Relaxed surfaces of Zn3Sn2O7 (Cmc21)

Miller indices refer to the conventional cell with roughly a = 19.1 Å, b = 5.4 Å, c = 5.4 Å. A slab's termination, or an adsorbate's site, needn't be the most stable one. Unless it was free, the lattice is the bulk crystal's, which may come from another functional.

A (100) slab (28 O, 8 Sn and 12 Zn atoms), relaxed in r2SCAN:
48
Lattice="5.3122 0 0 0 5.3271 0 0 0 31.3986" pbc="T T F"
O 0.389 1.961 7.174
O 3.046 3.366 7.174
Zn 2.27 1.613 7.375
Zn 4.926 3.714 7.375
O 3.426 0.454 8.424
O 0.77 4.873 8.424
Sn 5.171 1.306 9.038
Sn 2.515 4.021 9.038
O 1.621 2.218 9.625
O 4.277 3.109 9.625
O 4.663 0.638 10.997
Zn 2.678 1.315 11.024
Zn 0.022 4.012 11.024
O 2.007 4.689 10.997
O 1.593 2.234 12.413
O 4.249 3.093 12.413
Sn 5.166 1.315 12.952
Sn 2.51 4.012 12.952
O 3.427 0.444 13.546
O 0.771 4.883 13.546
Zn 2.312 1.48 14.842
Zn 4.969 3.847 14.842
O 0.334 1.96 14.868
O 2.99 3.367 14.868
O 2.99 0.704 16.53
O 0.334 4.623 16.53
Zn 4.969 1.183 16.556
Zn 2.312 4.144 16.556
O 0.771 2.219 17.852
O 3.427 3.108 17.852
Sn 2.51 1.349 18.447
Sn 5.166 3.978 18.447
O 4.249 0.43 18.986
O 1.593 4.897 18.986
Zn 0.022 1.349 20.375
O 2.007 2.025 20.402
O 4.663 3.302 20.402
Zn 2.678 3.978 20.375
O 4.277 0.446 21.773
O 1.621 4.881 21.773
Sn 2.515 1.357 22.36
Sn 5.171 3.97 22.36
O 0.77 2.21 22.974
O 3.426 3.117 22.974
Zn 4.926 1.051 24.023
Zn 2.27 4.276 24.023
O 3.046 0.702 24.225
O 0.389 4.625 24.225

A (001) slab (28 O, 8 Sn and 12 Zn atoms), relaxed in r2SCAN with the first 20 atoms held:
48
Lattice="5.3271 0 0 2.6635 9.3925 0 0 0 24.0841" pbc="T T F"
O 4.686 0 10.207
Zn 1.473 3.841 10.512
Zn 4.136 5.552 10.512
Sn 4.01 1.95 10.71
Sn 6.673 7.443 10.71
Zn 1.313 0 10.866
O 3.36 3.863 11.192
O 6.024 5.529 11.192
O 5.767 2.55 11.632
O 3.104 6.842 11.632
O 3.098 1.399 12.452
O 5.761 7.993 12.452
O 0.641 0 12.863
Zn 3.854 3.841 13.168
Zn 6.518 5.552 13.168
Sn 1.317 1.95 13.366
Sn 3.981 7.443 13.366
Zn 4.014 0 13.522
O 1.967 3.863 13.848
O 4.63 5.529 13.848
O 2.903 1.707 6.999
O 5.567 7.685 6.999
Zn 3.779 0 7.313
O 0.415 0 7.485
Zn 3.62 3.677 7.977
Zn 6.284 5.716 7.977
Sn 1.256 1.816 8.103
Sn 3.92 7.577 8.103
O 1.737 3.911 8.315
O 4.4 5.482 8.315
O 4.852 2.52 8.872
O 2.189 6.873 8.872
O 2.187 1.457 9.812
O 4.851 7.936 9.812
O 4.84 2.483 14.179
O 2.176 6.909 14.179
O 2.189 1.374 15.162
O 4.852 8.019 15.162
O 4.49 0 15.527
Sn 3.955 2.08 15.925
Sn 6.618 7.312 15.925
Zn 1.041 0 16.07
Zn 1.222 3.764 16.488
Zn 3.885 5.629 16.488
O 3.144 3.82 16.565
O 5.808 5.573 16.565
O 5.61 2.143 16.986
O 2.947 7.25 16.986

A (110) slab (28 O, 8 Sn and 12 Zn atoms), relaxed in r2SCAN:
48
Lattice="5.3122 0 0 0 9.7629 0 0 0 25.0747" pbc="T T F"
O 3.538 1.161 7.053
Zn 2.34 2.328 7.823
O 0.491 2.674 8.114
O 4.608 8.52 8.134
Sn 5.04 0.785 8.237
O 3.567 5.907 8.543
Zn 2.783 8.698 8.859
O 1.579 0.46 9.115
Sn 5.066 6.877 9.292
O 3.042 3.155 9.561
Zn 5.032 3.398 9.765
Zn 2.445 5.042 9.815
O 1.585 7.532 9.901
O 4.15 0.683 10.085
O 0.464 5.141 10.244
Sn 2.45 1.566 10.745
O 4.182 7.851 10.859
O 0.672 2.329 11.318
Zn 5.272 9.432 11.345
O 3.032 5.509 11.726
Sn 2.46 7.497 11.863
O 1.93 9.575 11.885
Zn 5.004 5.588 12.094
O 3.339 2.587 12.321
O 0.683 7.175 12.754
Zn 2.348 4.175 12.981
O 4.586 0.188 13.19
Sn 5.116 2.266 13.211
O 0.376 4.254 13.349
Zn 2.616 0.331 13.729
O 3.328 7.433 13.757
O 1.526 1.912 14.215
Sn 5.106 8.197 14.329
O 3.12 4.622 14.831
O 1.493 9.08 14.989
O 4.241 2.231 15.173
Zn 5.101 4.721 15.26
Zn 2.376 6.365 15.31
O 0.385 6.608 15.513
Sn 2.41 2.886 15.783
O 4.235 9.303 15.96
Zn 0.127 1.065 16.215
O 0.911 3.856 16.532
Sn 2.383 8.978 16.837
O 1.952 1.242 16.94
O 3.147 7.089 16.96
Zn 4.996 7.435 17.252
O 0.882 8.602 18.022

A (201) slab (42 O, 12 Sn and 18 Zn atoms), relaxed in r2SCAN with the first 33 atoms held:
72
Lattice="5.3271 0 0 2.6635 10.7907 0 0 0 28.881" pbc="T T F"
Sn 6.673 10.472 11.397
Zn 3.854 6.126 11.764
O 4.686 1.626 11.919
O 3.104 9.495 11.904
O 4.887 4.452 12.103
O 2.229 3.046 12.251
O 1.967 5.811 12.367
Zn 1.313 1.301 12.493
Zn 6.518 7.615 12.606
O 4.63 7.261 13.187
O 5.761 10.093 13.185
Sn 4.01 3.075 13.317
Sn 3.981 9.164 13.709
Zn 1.473 4.819 14.076
O 0.641 0.318 14.231
O 2.223 8.187 14.216
O 5.767 3.144 14.415
O 3.098 1.738 14.563
O 3.36 4.503 14.679
Zn 6.678 10.784 14.805
Zn 4.136 6.308 14.918
O 6.024 5.954 15.499
O 4.893 8.785 15.497
Sn 1.317 1.768 15.629
Sn 6.673 7.856 16.021
Zn 3.854 3.511 16.388
O 3.104 6.88 16.528
O 7.35 9.801 16.543
O 4.887 1.837 16.727
O 2.229 0.431 16.875
O 1.967 3.196 16.991
Zn 3.977 9.477 17.117
Zn 6.518 5 17.23
O 4.058 6.57 7.183
Zn 3.509 8.339 7.549
O 6.98 8.618 7.777
Zn 6.27 10.337 8.097
O 2.952 1.444 8.165
O 4.36 9.776 8.559
Sn 4.107 5.604 8.834
Sn 1.305 1.011 9.157
Zn 6.781 7.53 9.356
O 4.809 0.248 9.58
O 5.883 2.861 9.612
O 5.948 5.744 9.615
O 3.111 4.156 9.735
Zn 3.975 2.343 9.865
O 3.362 7.068 10.042
Zn 4.143 8.903 10.377
O 6.035 8.58 10.84
O 2.252 0.606 10.863
Sn 1.307 4.312 10.975
O 4.667 4.706 17.664
O 5.725 7.56 17.8
Sn 3.987 0.55 18.032
Sn 4.011 6.47 18.312
Zn 1.395 2.411 18.813
O 2.202 5.629 18.769
O 3.339 8.514 18.814
O 0.459 0.616 19.144
O 3.214 1.932 19.28
O 5.947 9.908 19.332
Zn 6.705 8.069 19.445
O 5.821 3.519 20.126
Sn 4.095 9.973 20.068
O 4.855 6.301 20.184
Zn 3.937 3.393 20.284
Sn 1.365 5.269 20.571
O 1.852 7.159 21.109
O 2.927 4.448 21.445
Zn 3.721 7.288 21.405
O 4.117 9.122 21.764
